Relaxed structures from a DFT study of the reaction O-H* + SiMe3(NMe2) → O-SiMe3* + HNMe2 (first ligand exchange) on hydroxylated wurtzite ZnO(0001), with 5.6 bridging OH per nm²

They can include metastable forms and reference structures, such as a clean host or a free molecule. Learned potentials proposed many of the starting structures, and made any amorphous part.

A slab (C3H20O54SiZn48), relaxed in r2SCAN+rVV10 with the first 54 atoms held:
126
Lattice="11.174 0 0 -5.587 9.677 0 0 0 30" pbc="T T F"
H 0.863 1.576 6
H 6.45 1.576 6
H 0.863 4.802 6
H 6.45 4.802 6
H 0.863 8.027 6
H 6.45 8.027 6
O 0.86 1.577 6.964
O 6.447 1.577 6.964
O 3.672 3.197 6.997
O 9.259 3.197 6.997
O 0.86 4.803 6.964
O 6.447 4.803 6.964
O -1.915 6.423 6.997
O 3.672 6.423 6.997
O 0.86 8.028 6.964
O 6.447 8.029 6.964
O -1.915 9.648 6.997
O 3.672 9.648 6.997
Zn 4.475 1.585 7.592
Zn 10.062 1.585 7.592
Zn 1.898 3.19 7.626
Zn 7.486 3.19 7.626
Zn -1.112 4.81 7.592
Zn 4.475 4.81 7.592
Zn -3.688 6.416 7.626
Zn 1.898 6.416 7.626
Zn -1.112 8.036 7.592
Zn 4.475 8.036 7.592
Zn -3.688 9.642 7.626
Zn 1.898 9.642 7.626
O 4.606 1.587 9.586
O 10.193 1.587 9.586
O 1.752 3.179 9.559
O 7.339 3.179 9.559
O -0.981 4.812 9.586
O 4.606 4.812 9.586
O 1.752 6.405 9.559
O 7.339 6.405 9.559
O -0.981 8.038 9.586
O 4.606 8.038 9.586
O -3.836 9.63 9.559
O 1.752 9.63 9.559
Zn 3.638 3.2 10.166
Zn 9.225 3.2 10.166
Zn -1.949 6.425 10.166
Zn 3.638 6.425 10.166
Zn -1.949 9.651 10.166
Zn 3.638 9.651 10.166
Zn 0.864 1.565 10.272
Zn 6.451 1.565 10.272
Zn 0.864 4.791 10.272
Zn 6.451 4.79 10.272
Zn 0.864 8.016 10.272
Zn 6.451 8.016 10.272
O 3.585 3.195 12.124
O 9.169 3.192 12.126
O -2.007 6.419 12.128
O 3.573 6.419 12.131
O -2.005 9.644 12.128
O 3.587 9.642 12.125
O 0.889 1.574 12.228
O 6.477 1.576 12.228
O 0.89 4.802 12.232
O 6.472 4.8 12.23
O 0.888 8.022 12.235
O 6.472 8.026 12.23
Zn 4.559 1.582 12.67
Zn 10.146 1.579 12.674
Zn -1.03 4.805 12.669
Zn 4.555 4.81 12.679
Zn -1.031 8.031 12.675
Zn 4.557 8.028 12.682
Zn 1.786 9.641 12.948
Zn 1.784 3.185 12.953
Zn 7.367 3.19 12.957
Zn 1.777 6.411 12.972
Zn 7.363 6.413 12.959
Zn -3.808 9.638 12.957
O 4.54 1.588 14.595
O 10.126 1.574 14.598
O -1.052 4.805 14.595
O 4.527 4.815 14.604
O -1.052 8.032 14.605
O 4.53 8.022 14.607
O 1.806 3.185 14.953
O 7.388 3.192 14.965
O 1.773 6.412 15.007
O 7.378 6.414 14.963
O -3.785 9.638 14.964
O 1.807 9.642 14.952
Zn 3.718 3.196 15.308
Zn 9.306 3.188 15.299
Zn -1.878 6.414 15.293
Zn 3.706 6.419 15.323
Zn 3.721 9.642 15.31
Zn -1.869 9.654 15.295
Zn 0.679 8.043 15.539
Zn 0.682 1.572 15.567
Zn 6.27 1.583 15.561
Zn 0.667 4.784 15.563
Zn 6.258 4.806 15.572
Zn 6.261 8.029 15.583
O -0.286 3.19 16.669
O 5.279 3.201 16.695
O 5.276 6.418 16.707
O 5.283 9.638 16.694
O -0.287 9.66 16.675
O -0.426 6.399 16.787
H 5.166 0.024 17.625
H -0.428 3.233 17.617
H 5.153 3.223 17.647
H 5.166 9.632 17.648
H 5.153 6.43 17.66
H -3.285 7.012 17.936
H -2.42 8.547 17.875
Si -0.869 6.624 18.337
C -2.482 7.593 18.407
H -1.964 4.412 18.717
H 0.805 8.43 18.831
C -1.207 5.008 19.236
H -0.298 4.407 19.339
H 1.384 6.842 19.312
C 0.5 7.486 19.29
H -2.793 7.801 19.434
H -1.578 5.201 20.247
H 0.217 7.687 20.326

A slab (C3H20O54SiZn48), relaxed in r2SCAN+rVV10 with the first 54 atoms held:
126
Lattice="11.174 0 0 -5.587 9.677 0 0 0 30" pbc="T T F"
H 0.863 1.576 6
H 6.45 1.576 6
H 0.863 4.802 6
H 6.45 4.801 6
H 0.863 8.027 6
H 6.45 8.027 6
O 0.86 1.577 6.964
O 6.447 1.577 6.964
O 3.672 3.197 6.997
O 9.259 3.197 6.997
O 0.86 4.803 6.964
O 6.447 4.803 6.964
O -1.915 6.423 6.997
O 3.672 6.423 6.997
O 0.86 8.028 6.964
O 6.447 8.029 6.964
O -1.915 9.648 6.997
O 3.672 9.649 6.997
Zn 4.475 1.585 7.592
Zn 10.062 1.585 7.592
Zn 1.898 3.19 7.625
Zn 7.486 3.19 7.625
Zn -1.112 4.81 7.592
Zn 4.475 4.81 7.592
Zn -3.689 6.416 7.625
Zn 1.899 6.416 7.625
Zn -1.112 8.036 7.592
Zn 4.475 8.036 7.592
Zn -3.689 9.642 7.625
Zn 1.898 9.642 7.625
O 4.606 1.587 9.586
O 10.193 1.587 9.586
O 1.751 3.179 9.559
O 7.339 3.179 9.559
O -0.981 4.812 9.586
O 4.606 4.812 9.586
O 1.752 6.405 9.559
O 7.339 6.405 9.559
O -0.981 8.038 9.586
O 4.606 8.038 9.586
O -3.836 9.63 9.559
O 1.751 9.63 9.559
Zn 3.638 3.2 10.166
Zn 9.225 3.2 10.166
Zn -1.949 6.425 10.166
Zn 3.638 6.425 10.166
Zn -1.949 9.651 10.166
Zn 3.638 9.651 10.166
Zn 0.864 1.565 10.272
Zn 6.451 1.565 10.272
Zn 0.864 4.791 10.272
Zn 6.451 4.79 10.272
Zn 0.864 8.016 10.272
Zn 6.451 8.016 10.272
O 3.585 3.196 12.124
O 9.169 3.192 12.127
O -2.008 6.42 12.128
O 3.573 6.42 12.132
O -2.005 9.645 12.127
O 3.585 9.642 12.125
O 0.888 1.573 12.228
O 6.477 1.575 12.228
O 0.889 4.802 12.233
O 6.472 4.8 12.23
O 0.888 8.022 12.235
O 6.471 8.026 12.23
Zn 4.559 1.583 12.67
Zn 10.145 1.579 12.675
Zn -1.031 4.807 12.67
Zn 4.555 4.81 12.679
Zn -1.031 8.033 12.674
Zn 4.555 8.029 12.682
Zn 1.784 3.184 12.951
Zn 7.367 3.189 12.958
Zn 1.777 6.411 12.972
Zn 7.362 6.414 12.958
Zn -3.808 9.637 12.957
Zn 1.785 9.64 12.952
O 4.541 1.589 14.594
O 10.124 1.576 14.6
O -1.052 4.809 14.597
O 4.527 4.816 14.604
O -1.053 8.036 14.604
O 4.529 8.025 14.608
O 1.808 3.182 14.951
O 7.389 3.191 14.966
O 1.773 6.409 15.007
O 7.377 6.415 14.963
O -3.786 9.638 14.963
O 1.805 9.639 14.956
Zn 3.719 3.196 15.308
Zn 9.306 3.191 15.3
Zn -1.878 6.419 15.291
Zn 3.706 6.42 15.325
Zn 3.719 9.643 15.313
Zn -1.87 9.657 15.295
Zn 0.674 8.038 15.548
Zn 0.683 1.572 15.565
Zn 6.27 1.581 15.562
Zn 0.671 4.782 15.558
Zn 6.258 4.806 15.572
Zn 6.26 8.03 15.582
O -0.283 3.197 16.668
O 5.279 3.203 16.694
O 5.273 6.419 16.708
O 5.283 9.642 16.694
O -0.293 9.665 16.677
O -0.425 6.42 16.786
H 5.156 0.034 17.626
H -0.424 3.245 17.617
H 5.153 3.228 17.647
H 5.167 9.641 17.648
H 5.149 6.434 17.66
H -3.302 7.028 17.892
H -2.442 8.567 17.859
Si -0.891 6.642 18.331
C -2.508 7.607 18.379
H -1.98 4.423 18.677
H 0.79 8.436 18.839
C -1.24 5.021 19.217
H -0.332 4.424 19.341
C 0.457 7.507 19.308
H 1.332 6.854 19.377
H -2.835 7.804 19.404
H -1.639 5.207 20.219
H 0.141 7.736 20.33
